Relaxed structures from a DFT study of these cases:
- Al on Ga's site with added F near the interface of amorphous SiO2 on amorphous InGaZnO4 (model 2)
- Al on Ga's site near the interface of amorphous SiO2 on amorphous InGaZnO4 (model 2)

They can include metastable forms and reference structures, such as a clean host or a free molecule. Learned potentials proposed many of the starting structures, and made any amorphous part.

A periodic cell (AlFGa19In20O150Si35Zn20, charge +1), relaxed in r2SCAN:
246
Lattice="11 0 0 0 11 0 0 0 26.7144" pbc="T T T"
O 3.448 9.112 0.039
In 8.386 5.872 0.133
In 10.973 9.035 0.051
O 6.979 1.504 0.193
Zn 9.007 1.175 0.253
Zn 10.689 3.544 0.621
O 7.208 4.013 0.587
O 6.623 6.961 0.734
O 6.744 9.527 0.918
Zn 5.863 0.227 0.975
O 9.718 10.544 0.997
Ga 2.516 10.527 1.083
Zn 2.661 7.59 1.201
O 9.684 7.788 1.255
Zn 2.321 2.554 1.713
O 3.921 6.266 1.705
O 4.201 0.041 1.789
O 9.534 2.423 1.836
O 1.448 9.166 1.812
O 0.991 4.075 2.019
O 9.052 5.346 2.123
O 1.596 0.847 2.155
In 8.452 9.23 2.243
Zn 10.549 0.715 2.449
Zn 10.677 6.58 2.363
In 7.861 3.455 2.594
In 5.681 6.674 2.613
O 3.51 3.322 2.945
O 1.451 6.834 2.956
In 2.8 5.24 3.177
O 6.587 1.998 3.373
O 7.434 7.654 3.456
Ga 4.545 10.263 3.455
O 8.928 10.8 3.546
Ga 1.659 8.581 3.642
O 6.723 5.076 3.676
O 3.559 8.74 3.718
In 0.007 3.582 3.776
O 6.337 10.2 3.808
Ga 8.451 5.997 3.857
Zn 4.791 2.392 4.007
Zn 1.911 0.798 4.226
O 0.169 1.626 4.285
Ga 7.365 0.665 4.414
O 9.111 4.083 4.427
O 10.018 6.777 4.426
O 3.837 0.616 4.507
O 4.406 6.243 4.458
O 0.922 10.002 4.62
O 1.508 4.628 5.041
Zn 10.075 0.09 5.147
Zn 6.86 8.672 5.123
Ga 5.704 5.117 5.361
Ga 3.712 7.671 5.524
O 1.808 7.779 5.544
O 4.535 3.634 5.55
O 8.597 1.335 5.66
O 5.021 8.973 6.015
Ga 2.745 3.629 6.081
In 0.235 6.347 6.051
O 6.655 6.702 6.149
O 8.255 9.558 6.139
O 6.143 0.968 6.347
O 2.397 1.8 6.38
In 8.971 3.254 6.414
In 4.297 0.021 6.516
O 6.968 4.193 6.512
Ga 1.08 9.478 6.466
O 10.962 10.968 6.922
O 3.996 6.645 7.145
O 9.498 5.326 7.154
Zn 7.857 0.361 7.297
O 10.866 3.071 7.319
O 2.683 9.835 7.295
Ga 0.811 1.514 7.375
Zn 6.173 2.639 7.43
Ga 7.688 5.772 7.397
O 10.839 8.32 7.414
Zn 5.597 7.727 7.524
Ga 9.035 8.803 7.582
O 2.87 4.079 7.849
O 1.072 6.143 8.015
O 8.082 2.259 8.196
Ga 2.942 5.866 8.436
O 8.157 7.403 8.431
O 4.382 0.549 8.635
Zn 3.337 2.313 8.556
Zn 10.946 4.573 8.554
O 8.443 10.126 8.804
O 1.547 1.479 9.054
O 5.458 8.683 9.118
O 5.372 2.958 9.195
O 7.173 5.213 9.171
Ga 0.676 7.736 9.169
In 3.553 9.589 9.185
O 2.631 7.589 9.609
Ga 8.682 2.671 9.872
Ga 8.725 6.153 9.882
O 0.629 9.501 9.956
Zn 9.97 10.552 9.984
Ga 5.696 4.548 10.087
F 1.545 4.89 10.106
O 3.997 5.402 10.081
O 9.594 4.366 10.196
O 10.334 7.074 10.232
O 10.025 1.484 10.28
In 7.15 8.962 10.253
In 5.212 1.244 10.504
O 3.055 2.463 10.576
Ga 0.813 1.845 10.666
O 3.555 10.474 11.095
O 7.432 2.185 11.18
Al 2.666 4.123 11.248
O 7.904 7.135 11.244
Ga 3.668 6.938 11.253
O 6.188 10.594 11.357
O 8.85 9.737 11.506
O 4.06 2.826 11.676
In 1.631 9.853 11.754
O 1.077 3.328 11.874
O 6.018 4.753 11.881
Zn 10.579 4.614 12.011
O 5.25 7.743 11.954
O 0.86 0.723 12.124
In 9.685 7.943 12.281
In 7.795 0.422 12.398
O 2.92 5.435 12.443
O 2.669 8.074 12.357
Zn 6.977 3.361 12.787
In 4.484 9.567 12.803
O 10.735 6.265 12.896
In 6.754 6.439 12.882
Zn 1.387 6.993 13.37
O 0.376 8.991 13.44
O 6.367 1.74 13.6
In 0.783 2.071 13.662
O 8.064 4.78 13.691
O 9.179 0.69 13.828
O 10.247 3.423 13.822
O 2.614 10.347 13.829
O 8.225 7.666 13.906
O 5.707 10.36 14.246
In 3.534 5.091 14.345
O 5.329 6.262 14.516
Si 1.278 9.836 14.542
O 2.45 3.1 14.563
Si 5.796 0.852 14.839
Si 9.113 4.117 14.755
O 0.356 0.133 15.016
Si 9.682 0.013 15.173
O 2.222 6.494 15.187
O 4.358 1.419 15.382
Si 8.25 8.166 15.448
O 9.1 9.541 15.46
O 8.174 3.084 15.585
Si 3.328 2.54 15.819
Si 5.396 7.256 15.833
O 4.092 8.213 15.801
O 9.873 4.997 15.902
O 6.68 8.199 15.889
O 1.522 8.938 15.861
O 6.774 0.963 16.145
O 4.16 3.981 16.147
Si 2.572 7.757 16.179
O 9.384 0.913 16.468
Si 8.067 1.831 16.594
O 8.908 7.242 16.585
O 2.388 2.129 17.029
O 5.288 6.212 17.074
Si 9.433 5.857 17.209
Si 4.826 4.73 17.494
O 2.536 7.452 17.745
O 6.025 3.824 17.992
O 8.079 2.364 18.118
O 8.309 5.053 18.055
O 0.503 0.788 18.284
O 10.61 6.212 18.255
Si 1.775 1.793 18.488
Si 7.513 3.779 18.648
O 3.683 4.769 18.606
O 1.292 3.158 19.199
Si 2.605 7.873 19.311
O 9.869 9.729 19.301
O 2.916 1.038 19.364
O 3.068 9.398 19.536
Si 10.79 0.061 19.552
Si 10.89 6.547 19.826
O 1.16 7.537 19.927
Si 3.823 5.347 20.133
O 3.669 6.943 20.07
O 7.474 3.8 20.256
Si 2.629 10.747 20.325
O 9.868 1.132 20.356
O 9.708 7.407 20.539
O 1.034 10.664 20.528
Si 1.246 3.917 20.637
O 0.152 5.119 20.569
O 5.291 5.107 20.676
Si 9.302 8.972 20.667
O 2.681 4.595 20.975
O 7.708 9.037 20.999
Si 6.505 4.377 21.428
Si 9.367 0.594 21.809
O 0.99 2.78 21.755
O 3.321 10.955 21.753
O 7.747 0.534 21.887
O 9.858 9.998 21.855
Si 7.2 10.018 22.218
O 5.856 3.168 22.28
O 7.254 5.455 22.334
O 5.606 9.895 22.252
Si 4.377 10.681 22.939
O 10 1.534 22.951
Si 0.437 2.258 23.176
O 9.565 5.005 23.422
O 8.743 7.419 23.387
O 4.959 1.05 23.573
Si 8.205 5.892 23.568
Si 5.323 2.615 23.682
O 7.796 9.757 23.71
O 1.346 1.218 24.042
O 3.711 9.822 24.13
O 3.943 3.34 24.202
O 0.447 3.501 24.191
O 0.903 6.016 24.283
Si 8.812 8.687 24.395
Si 10.738 4.904 24.503
O 6.474 2.901 24.796
O 3.211 7.312 24.796
O 10.259 9.175 24.84
O 7.526 5.671 24.987
Si 3.93 8.694 25.271
Si 2.029 6.37 25.39
O 5.533 8.458 25.411
Si 1.159 1.284 25.665
Si 3.44 3.521 25.728
O 8.093 8.235 25.805
O 2.716 4.95 25.918
O 10.199 4.924 26.055
O 10.745 1.869 26.201
O 2.355 2.358 26.262
O 1.459 10.823 26.275
Si 6.357 2.967 26.414
Si 6.657 8.31 26.54
O 1.285 7.161 26.59
O 4.738 3.192 26.691

A periodic cell (AlFGa19In20O150Si35Zn20, charge -1), relaxed in r2SCAN:
246
Lattice="11 0 0 0 11 0 0 0 26.7144" pbc="T T T"
In 8.39 5.8 0.1
In 10.998 9.039 0.075
Zn 9.016 1.152 0.241
O 6.974 1.45 0.162
O 3.515 9.074 0.151
O 7.233 3.958 0.527
Zn 10.697 3.522 0.634
O 6.693 6.931 0.736
O 6.8 9.51 0.914
O 9.749 10.543 0.993
Zn 5.912 0.208 1.083
Ga 2.535 10.536 1.128
Zn 2.659 7.579 1.253
O 9.726 7.802 1.28
O 3.951 6.25 1.678
O 4.215 0.055 1.829
O 9.505 2.4 1.778
Zn 2.326 2.552 1.753
O 1.438 9.182 1.823
O 0.99 4.069 2.033
O 9.064 5.326 2.078
O 1.61 0.852 2.179
In 8.491 9.223 2.266
Zn 10.697 6.555 2.359
Zn 10.546 0.734 2.467
In 7.862 3.431 2.58
In 5.704 6.678 2.593
O 3.548 3.341 2.931
O 1.485 6.841 2.929
In 2.833 5.249 3.187
O 6.562 1.982 3.344
O 7.461 7.644 3.439
Ga 4.536 10.267 3.501
O 8.907 10.828 3.519
O 6.726 5.069 3.613
Ga 1.629 8.587 3.657
O 3.53 8.75 3.719
In 0.046 3.61 3.83
Ga 8.472 5.979 3.823
O 6.34 10.189 3.772
Zn 4.777 2.388 4.044
Zn 1.891 0.837 4.323
O 0.125 1.631 4.254
Ga 7.327 0.668 4.441
O 9.108 4.068 4.368
O 4.414 6.266 4.41
O 10.059 6.735 4.385
O 3.839 0.618 4.546
O 0.9 10.011 4.625
O 1.525 4.674 5.051
Zn 6.886 8.664 5.126
Zn 10.024 0.03 5.154
Ga 5.704 5.137 5.313
Ga 3.717 7.705 5.49
O 1.793 7.782 5.539
O 8.607 1.343 5.64
O 4.513 3.667 5.568
O 5.042 8.993 5.983
Ga 2.724 3.668 6.136
In 0.233 6.367 6.101
O 6.631 6.723 6.068
O 8.34 9.566 6.053
O 6.163 0.982 6.257
O 2.304 1.851 6.269
In 8.966 3.261 6.38
O 7 4.204 6.365
Ga 1.076 9.493 6.48
In 4.345 0.012 6.557
O 10.947 10.973 6.911
O 9.521 5.343 7.03
O 3.978 6.665 7.057
Zn 7.855 0.436 7.307
Zn 6.13 2.72 7.333
O 10.846 3.09 7.298
Ga 7.716 5.81 7.291
O 2.688 9.864 7.27
Ga 0.787 1.529 7.36
O 10.847 8.319 7.418
Zn 5.594 7.703 7.539
Ga 9.023 8.833 7.567
O 2.799 4.113 7.909
O 8.01 2.315 8.145
O 1.052 6.088 8.141
O 8.117 7.426 8.308
Ga 2.973 5.949 8.412
O 4.395 0.609 8.632
Zn 3.31 2.345 8.622
Zn 10.848 4.587 8.573
O 8.393 10.173 8.746
O 1.592 1.438 8.992
O 5.243 3.061 9.007
O 7.131 5.215 8.958
O 5.426 8.795 9.038
Ga 0.615 7.774 9.217
In 3.524 9.682 9.203
O 2.532 7.705 9.549
Ga 8.62 2.741 9.829
O 4.215 5.798 9.839
Ga 8.513 6.158 9.893
O 0.451 9.527 10.043
Zn 9.868 10.674 9.988
O 10.038 1.594 10.058
O 9.521 4.417 10.104
Ga 5.632 4.595 10.074
O 10.238 7.035 10.169
In 7.042 9.146 10.261
Ga 0.78 2.036 10.527
In 5.234 1.521 10.553
F 3.015 2.106 10.87
O 1.227 3.798 10.982
O 7.406 2.18 11.114
O 7.871 7.395 11.135
O 3.45 10.507 11.091
Ga 3.673 7.039 11.196
O 6.057 10.74 11.338
O 6.819 5.018 11.448
O 4.781 3.496 11.536
O 8.766 9.906 11.494
Al 2.97 3.762 11.707
In 1.523 10.09 11.746
Zn 10.695 4.7 11.856
O 5.249 7.863 11.947
O 0.78 1.05 12.099
In 9.7 8.044 12.142
O 3.01 5.57 12.235
O 2.642 8.207 12.304
In 7.663 0.489 12.463
Zn 6.779 3.509 12.648
O 10.747 6.34 12.794
In 6.783 6.544 12.797
In 4.368 9.635 12.802
Zn 1.462 6.947 13.168
O 0.264 9.114 13.294
O 2.66 3.308 13.395
O 6.284 1.886 13.566
O 10.305 3.487 13.59
In 0.928 2.131 13.849
O 7.978 4.766 13.794
O 8.263 7.67 13.807
O 2.449 10.472 13.808
O 8.959 0.624 13.975
In 3.496 5.005 14.23
O 5.621 10.495 14.187
O 5.302 6.175 14.371
Si 1.135 9.844 14.485
Si 9.172 4.078 14.636
Si 5.666 0.996 14.781
O 0.201 0.047 15.078
O 2.194 6.418 15.081
O 4.197 1.523 15.246
Si 9.563 10.918 15.252
Si 8.207 8.075 15.368
O 8.429 2.951 15.545
O 9.075 9.411 15.507
O 4.037 8.192 15.57
O 1.653 2.47 15.705
Si 5.322 7.2 15.655
O 6.612 8.135 15.721
O 1.438 8.841 15.711
O 9.949 4.958 15.803
Si 2.536 7.71 16.015
O 6.626 1.112 16.1
Si 3.178 2.401 16.111
O 3.914 3.967 16.147
O 8.772 7.104 16.51
O 9.211 0.697 16.62
Si 8.025 1.787 16.565
O 5.133 6.209 16.929
Si 9.433 5.771 17.1
Si 4.694 4.733 17.406
O 2.572 7.498 17.608
O 3.174 1.954 17.656
O 5.963 3.894 17.866
O 8.34 4.967 17.984
O 7.954 2.336 18.088
O 10.579 6.209 18.163
O 0.758 0.791 18.396
Si 7.428 3.775 18.556
O 3.674 4.827 18.634
Si 2.029 1.78 18.769
Si 2.598 7.92 19.166
O 1.408 3.192 19.256
O 9.87 9.783 19.261
O 3.012 9.46 19.425
Si 10.865 0.059 19.548
Si 10.879 6.566 19.717
O 1.156 7.548 19.774
O 2.899 1.087 19.956
O 3.67 7.048 19.987
Si 3.823 5.457 20.125
O 7.363 3.83 20.168
O 9.95 1.148 20.349
O 0.151 5.163 20.508
O 9.718 7.441 20.46
Si 2.573 10.604 20.499
Si 9.309 9.002 20.614
O 0.976 10.501 20.606
Si 1.281 4.001 20.653
O 5.279 5.259 20.724
O 2.682 4.745 21.013
O 7.716 9.062 20.979
Si 6.491 4.445 21.384
Si 9.412 0.609 21.789
O 1.012 2.882 21.792
O 9.842 9.999 21.84
O 7.788 0.558 21.888
O 3.213 10.475 21.949
Si 7.258 10.034 22.229
O 5.835 3.261 22.262
O 7.346 5.466 22.266
O 5.668 9.894 22.329
O 10.05 1.542 22.937
Si 4.399 10.613 23.014
Si 0.476 2.283 23.187
O 4.854 1.113 23.387
O 9.628 5.011 23.41
O 8.796 7.422 23.37
Si 8.26 5.89 23.528
Si 5.285 2.64 23.627
O 7.865 9.765 23.717
O 1.386 1.229 24.038
O 3.934 3.374 24.199
O 0.482 3.5 24.233
O 0.946 6.024 24.292
Si 8.873 8.68 24.391
O 3.865 9.915 24.357
Si 10.782 4.912 24.512
O 6.447 2.822 24.755
O 3.226 7.357 24.821
O 10.319 9.163 24.843
O 7.556 5.646 24.93
Si 2.059 6.39 25.41
Si 3.994 8.681 25.383
O 5.582 8.367 25.453
Si 1.199 1.28 25.667
Si 3.452 3.533 25.735
O 8.152 8.208 25.794
O 2.749 4.972 25.931
O 10.231 4.921 26.056
O 10.775 1.844 26.192
O 2.368 2.376 26.265
O 1.532 10.824 26.276
Si 6.362 2.909 26.379
O 1.302 7.167 26.604
Si 6.732 8.284 26.556
O 4.756 3.182 26.674

A periodic cell (AlFGa19In20O150Si35Zn20, charge -1), relaxed in r2SCAN:
246
Lattice="11 0 0 0 11 0 0 0 26.7144" pbc="T T T"
In 8.376 5.749 0.069
In 10.995 9.033 0.082
Zn 9.018 1.148 0.235
O 6.974 1.417 0.152
O 3.524 9.054 0.161
O 7.243 3.92 0.514
Zn 10.715 3.507 0.626
O 6.696 6.886 0.731
O 6.817 9.47 0.904
Zn 5.909 0.155 1.043
O 9.745 10.545 0.996
Ga 2.545 10.523 1.126
Zn 2.66 7.564 1.252
O 9.74 7.819 1.314
Zn 2.341 2.551 1.739
O 3.958 6.237 1.678
O 4.227 0.041 1.821
O 9.518 2.397 1.772
O 1.434 9.178 1.817
O 1.002 4.069 2.024
O 9.062 5.322 2.071
O 1.622 0.85 2.168
Zn 10.705 6.543 2.348
In 8.496 9.232 2.284
Zn 10.556 0.735 2.46
In 7.886 3.43 2.585
In 5.717 6.659 2.589
O 3.551 3.336 2.935
O 1.489 6.833 2.931
In 2.844 5.246 3.193
O 6.593 1.996 3.363
O 7.466 7.639 3.449
Ga 4.558 10.26 3.502
O 8.936 10.833 3.54
O 6.747 5.065 3.635
Ga 1.61 8.591 3.644
O 3.518 8.754 3.686
O 6.37 10.198 3.736
In 0.068 3.624 3.827
Ga 8.485 5.979 3.824
Zn 4.806 2.399 4.024
O 0.148 1.645 4.244
Zn 1.909 0.841 4.297
Ga 7.352 0.671 4.447
O 9.133 4.067 4.386
O 4.442 6.269 4.398
O 10.071 6.723 4.398
O 3.858 0.633 4.513
O 0.906 10.025 4.619
O 1.552 4.656 5.067
Zn 6.887 8.683 5.115
Zn 10.072 0.09 5.167
Ga 5.723 5.151 5.332
Ga 3.713 7.732 5.433
O 1.784 7.792 5.527
O 4.548 3.662 5.574
O 8.625 1.35 5.658
O 5.024 9.035 5.918
Ga 2.761 3.631 6.145
In 0.237 6.363 6.117
O 6.644 6.739 6.118
O 8.333 9.561 6.066
O 6.178 0.972 6.246
O 2.346 1.817 6.268
In 9.018 3.26 6.409
O 7.026 4.231 6.404
In 4.302 0.098 6.549
Ga 1.087 9.502 6.471
O 10.993 10.997 6.936
O 3.97 6.685 6.989
O 9.544 5.325 7.082
Zn 7.865 0.415 7.318
Zn 6.156 2.695 7.3
Ga 7.732 5.808 7.326
O 2.695 9.887 7.259
Ga 0.889 1.514 7.426
O 10.891 3.051 7.371
O 10.862 8.333 7.422
Zn 5.55 7.763 7.47
Ga 9.035 8.848 7.576
O 2.8 4.141 7.896
O 8.052 2.304 8.135
O 1.055 6.106 8.155
Ga 2.968 5.987 8.344
O 8.202 7.406 8.355
O 4.38 0.662 8.614
Zn 10.962 4.533 8.632
O 8.386 10.15 8.76
Zn 3.328 2.567 8.93
O 5.377 3.081 9.005
O 5.45 8.848 8.96
O 1.647 1.501 9.101
O 7.233 5.222 9.058
Ga 0.662 7.835 9.217
In 3.537 9.73 9.186
O 2.572 7.746 9.504
O 4.236 5.821 9.722
Ga 8.575 2.736 9.834
Ga 8.723 6.187 9.832
Ga 5.671 4.661 9.91
O 0.534 9.604 9.995
Zn 9.842 10.572 10.005
O 9.534 4.397 10.131
O 9.931 1.522 10.195
O 10.337 7.091 10.229
In 6.984 8.934 10.335
In 5.231 1.372 10.494
Ga 0.668 2.003 10.554
O 3.693 2.749 10.914
O 1.084 3.789 10.933
O 7.314 2.206 11.091
Ga 3.725 7.043 11.103
O 3.484 10.604 11.072
O 7.907 7.127 11.202
O 6.103 10.641 11.311
O 8.737 9.737 11.488
Al 2.687 3.884 11.745
O 5.96 4.792 11.703
O 5.336 7.903 11.713
In 1.564 10.088 11.752
Zn 10.585 4.668 11.939
O 0.906 1.074 12.108
O 3.042 5.605 12.169
O 2.721 8.218 12.242
In 7.712 0.464 12.347
In 9.665 7.949 12.278
In 4.41 9.602 12.735
In 6.7 6.422 12.795
Zn 6.722 3.419 12.85
O 10.813 6.307 12.851
Zn 1.551 6.938 13.166
O 0.276 9.073 13.267
O 6.187 1.651 13.407
O 2.513 3.462 13.43
O 8.114 4.782 13.485
O 10.325 3.457 13.606
O 9.038 0.704 13.816
O 2.436 10.414 13.803
In 0.94 2.106 13.89
O 8.141 7.643 13.863
In 3.673 5.036 14.225
F 5.486 4.077 14.332
O 5.182 6.678 14.259
O 5.479 10.374 14.281
Si 9.15 4.107 14.549
Si 1.117 9.808 14.483
Si 5.574 0.92 14.735
O 0.183 0.033 15.025
O 2.322 6.493 15.035
Si 9.543 10.999 15.143
O 4.153 1.56 15.214
O 8.232 3.037 15.36
Si 8.155 8.147 15.401
O 8.967 9.528 15.398
Si 5.266 7.393 15.713
O 1.36 8.82 15.733
O 1.595 2.356 15.759
O 9.828 4.98 15.767
O 3.991 8.379 15.849
O 6.621 8.211 15.937
O 6.595 1.105 16.005
Si 3.129 2.385 16.137
Si 2.508 7.74 16.073
O 3.694 3.983 16.23
Si 7.95 1.871 16.437
O 9.202 0.855 16.463
O 8.898 7.24 16.499
O 5.055 6.184 16.799
Si 9.368 5.823 17.074
Si 4.587 4.755 17.378
O 3.165 1.873 17.668
O 2.426 7.423 17.652
O 5.853 3.894 17.818
O 8.17 5.093 17.886
O 7.924 2.445 17.95
O 10.514 6.122 18.185
O 0.732 0.753 18.43
Si 7.332 3.844 18.467
O 3.645 4.891 18.664
Si 2.019 1.734 18.781
Si 2.505 7.888 19.196
O 1.413 3.161 19.254
O 9.859 9.743 19.283
O 2.909 9.437 19.42
Si 10.838 0.03 19.582
Si 10.813 6.506 19.733
O 1.074 7.506 19.826
O 2.877 1.053 19.985
O 3.6 7.067 20.044
O 7.296 3.866 20.084
Si 3.784 5.476 20.164
O 9.895 1.109 20.365
O 0.106 5.104 20.518
O 9.643 7.387 20.459
Si 2.532 10.574 20.523
Si 9.273 8.959 20.625
Si 1.261 3.965 20.651
O 0.935 10.506 20.67
O 5.234 5.286 20.782
O 2.645 4.729 21.032
O 7.681 9.036 20.988
Si 6.474 4.447 21.353
Si 9.386 0.568 21.815
O 0.994 2.834 21.782
O 7.764 0.524 21.935
O 9.803 9.952 21.86
O 3.193 10.412 21.961
O 5.857 3.245 22.241
O 7.375 5.441 22.223
O 5.648 9.858 22.35
Si 7.237 9.995 22.251
O 10.045 1.499 22.955
Si 4.382 10.592 23.017
Si 0.472 2.248 23.184
O 4.83 1.104 23.346
O 9.637 4.972 23.398
O 8.817 7.382 23.367
Si 8.269 5.852 23.502
Si 5.29 2.622 23.6
O 7.839 9.706 23.738
O 1.39 1.201 24.035
O 3.947 3.367 24.182
O 0.493 3.473 24.224
O 0.947 6.004 24.291
Si 8.875 8.636 24.394
O 3.874 9.919 24.385
Si 10.789 4.884 24.501
O 6.446 2.778 24.74
O 3.22 7.352 24.82
O 7.547 5.596 24.895
O 10.311 9.145 24.851
Si 2.059 6.376 25.408
Si 4 8.666 25.389
O 5.585 8.336 25.458
Si 1.208 1.263 25.664
Si 3.462 3.52 25.718
O 8.164 8.133 25.794
O 2.759 4.959 25.921
O 10.23 4.897 26.044
O 10.785 1.83 26.191
O 2.378 2.363 26.253
O 1.539 10.807 26.277
Si 6.364 2.875 26.363
O 1.302 7.147 26.607
Si 6.742 8.24 26.553
O 4.762 3.165 26.661

A periodic cell (AlFGa19In20O150Si35Zn20, net moment 1 μB), relaxed in r2SCAN:
246
Lattice="11 0 0 0 11 0 0 0 26.7144" pbc="T T T"
In 8.36 5.725 0.041
In 10.989 9.044 0.089
Zn 9.008 1.164 0.228
O 6.965 1.414 0.152
O 3.527 9.063 0.164
O 7.236 3.909 0.514
Zn 10.72 3.516 0.612
O 6.696 6.869 0.728
O 6.811 9.452 0.905
Zn 5.882 0.122 0.965
O 9.726 10.566 1.023
Ga 2.547 10.529 1.124
Zn 2.659 7.572 1.242
O 9.751 7.854 1.346
Zn 2.354 2.562 1.711
O 3.953 6.242 1.676
O 4.232 0.051 1.815
O 9.528 2.409 1.775
O 1.434 9.192 1.821
O 1.01 4.08 2.013
O 9.061 5.331 2.059
O 1.634 0.863 2.181
Zn 10.709 6.542 2.331
In 8.482 9.239 2.294
Zn 10.576 0.757 2.444
In 7.889 3.435 2.577
In 5.717 6.655 2.579
O 1.487 6.842 2.931
O 3.523 3.328 2.968
In 2.837 5.252 3.179
O 6.609 2.019 3.405
O 7.463 7.642 3.45
Ga 4.571 10.264 3.486
O 6.752 5.07 3.63
Ga 1.601 8.599 3.638
O 8.953 10.855 3.559
O 3.512 8.771 3.696
O 6.384 10.195 3.741
In 0.071 3.625 3.807
Ga 8.49 5.986 3.808
Zn 4.81 2.405 4.02
Zn 1.923 0.862 4.292
O 0.147 1.647 4.25
O 9.14 4.059 4.382
O 4.443 6.267 4.394
O 10.072 6.72 4.399
O 3.875 0.629 4.517
Ga 7.341 0.674 4.463
O 0.877 10.03 4.623
O 1.549 4.663 5.067
Zn 6.892 8.671 5.12
Zn 10.088 0.07 5.157
Ga 5.732 5.155 5.322
Ga 3.713 7.732 5.421
O 1.782 7.804 5.525
O 4.57 3.656 5.597
O 8.654 1.313 5.684
O 5.03 9.032 5.92
Ga 2.767 3.641 6.129
In 0.241 6.355 6.109
O 6.642 6.74 6.126
O 8.353 9.548 6.055
O 6.206 0.967 6.239
O 2.342 1.828 6.243
In 9.028 3.268 6.397
O 7.044 4.233 6.389
In 4.324 0.077 6.54
Ga 1.093 9.492 6.471
O 10.994 0.005 6.918
O 3.959 6.687 6.982
O 9.551 5.325 7.085
Zn 7.868 0.409 7.34
Zn 6.14 2.712 7.266
Ga 7.741 5.81 7.322
O 2.694 9.906 7.259
Ga 0.896 1.523 7.406
O 10.877 3.043 7.388
O 10.87 8.338 7.431
Zn 5.539 7.754 7.473
Ga 9.041 8.841 7.575
O 2.795 4.134 7.889
O 8.019 2.311 8.122
O 1.055 6.104 8.156
Ga 2.965 5.985 8.338
O 8.212 7.401 8.362
O 4.393 0.672 8.603
Zn 10.972 4.531 8.643
O 8.389 10.145 8.756
Zn 3.35 2.559 8.906
O 5.45 8.865 8.945
O 5.365 3.091 8.98
O 7.231 5.217 9.05
O 1.67 1.505 9.078
Ga 0.666 7.836 9.22
In 3.533 9.732 9.184
O 2.574 7.75 9.498
O 4.233 5.821 9.712
Ga 8.57 2.731 9.825
Ga 8.72 6.178 9.837
Ga 5.67 4.669 9.905
O 0.532 9.606 9.993
Zn 9.838 10.572 10.011
O 9.941 1.524 10.148
O 9.525 4.391 10.132
O 10.34 7.088 10.238
In 6.975 8.922 10.336
In 5.227 1.355 10.511
Ga 0.674 2.002 10.528
O 3.698 2.759 10.883
O 1.085 3.792 10.897
O 7.304 2.188 11.069
Ga 3.725 7.043 11.096
O 3.489 10.616 11.065
O 7.906 7.123 11.201
O 6.099 10.626 11.314
O 8.731 9.739 11.483
Al 2.683 3.897 11.721
O 5.959 4.784 11.694
O 5.336 7.9 11.699
In 1.564 10.092 11.749
Zn 10.57 4.63 11.932
O 0.9 1.078 12.083
O 3.037 5.611 12.158
O 2.725 8.226 12.229
In 9.651 7.965 12.282
In 7.695 0.455 12.359
In 4.409 9.596 12.738
O 10.841 6.308 12.78
In 6.698 6.411 12.796
Zn 6.723 3.416 12.851
Zn 1.565 6.953 13.175
O 0.282 9.05 13.262
O 6.164 1.652 13.386
O 2.518 3.452 13.398
O 8.127 4.775 13.455
O 10.338 3.468 13.599
O 9.049 0.725 13.793
O 2.426 10.418 13.789
In 0.945 2.096 13.876
O 8.154 7.621 13.859
In 3.667 5.024 14.225
O 5.172 6.676 14.24
F 5.491 4.082 14.322
O 5.483 10.378 14.271
Si 9.151 4.11 14.541
Si 1.113 9.805 14.479
Si 5.563 0.926 14.729
O 0.176 0.033 15.005
O 2.313 6.498 15.02
Si 9.536 0.01 15.124
O 4.14 1.559 15.206
O 8.23 3.039 15.341
Si 8.157 8.148 15.394
O 8.946 9.541 15.353
O 1.589 2.365 15.74
O 9.819 5.002 15.746
Si 5.261 7.387 15.699
O 1.359 8.822 15.728
O 3.987 8.378 15.826
O 6.62 8.199 15.916
O 6.591 1.117 15.987
Si 3.119 2.383 16.137
Si 2.507 7.741 16.069
O 3.687 3.98 16.22
O 9.195 0.86 16.446
Si 7.947 1.88 16.428
O 8.916 7.264 16.496
O 5.042 6.179 16.779
Si 9.362 5.834 17.067
Si 4.578 4.754 17.374
O 2.431 7.424 17.644
O 3.147 1.868 17.662
O 5.844 3.891 17.809
O 7.926 2.458 17.936
O 8.148 5.106 17.854
O 10.503 6.111 18.184
O 0.72 0.751 18.432
Si 7.325 3.854 18.455
O 3.635 4.893 18.656
Si 2.007 1.731 18.785
Si 2.5 7.888 19.192
O 1.405 3.159 19.253
O 9.848 9.741 19.288
O 2.902 9.437 19.416
Si 10.829 0.027 19.587
Si 10.807 6.504 19.732
O 1.065 7.507 19.81
O 2.87 1.05 19.985
O 3.591 7.065 20.041
O 7.298 3.877 20.07
Si 3.777 5.475 20.16
O 9.887 1.105 20.373
O 0.104 5.105 20.52
O 9.637 7.383 20.46
Si 2.525 10.57 20.523
Si 9.267 8.954 20.63
Si 1.257 3.964 20.65
O 0.928 10.501 20.671
O 5.231 5.286 20.768
O 2.643 4.724 21.029
O 7.676 9.03 20.996
Si 6.475 4.457 21.34
Si 9.382 0.563 21.823
O 0.99 2.834 21.783
O 9.798 9.946 21.868
O 7.761 0.519 21.951
O 3.184 10.407 21.963
O 5.865 3.258 22.24
O 7.378 5.458 22.202
Si 7.23 9.99 22.257
O 5.641 9.858 22.354
O 10.044 1.495 22.963
Si 4.375 10.597 23.012
Si 0.469 2.247 23.182
O 4.819 1.113 23.332
O 9.63 4.959 23.392
O 8.84 7.376 23.377
Si 8.268 5.851 23.487
Si 5.285 2.628 23.588
O 7.825 9.69 23.748
O 1.389 1.201 24.038
O 3.943 3.374 24.178
O 0.493 3.471 24.228
O 0.936 6.009 24.291
Si 8.874 8.634 24.398
O 3.878 9.933 24.393
Si 10.785 4.882 24.491
O 6.436 2.773 24.738
O 3.208 7.363 24.825
O 7.53 5.589 24.874
O 10.297 9.17 24.869
Si 2.048 6.382 25.406
Si 3.997 8.673 25.386
O 5.581 8.33 25.461
Si 1.202 1.266 25.661
Si 3.455 3.528 25.709
O 8.169 8.113 25.801
O 2.75 4.965 25.922
O 10.224 4.899 26.038
O 10.779 1.83 26.197
O 2.372 2.369 26.257
O 1.527 10.814 26.289
Si 6.35 2.871 26.357
Si 6.742 8.223 26.548
O 1.292 7.152 26.612
O 4.751 3.169 26.663
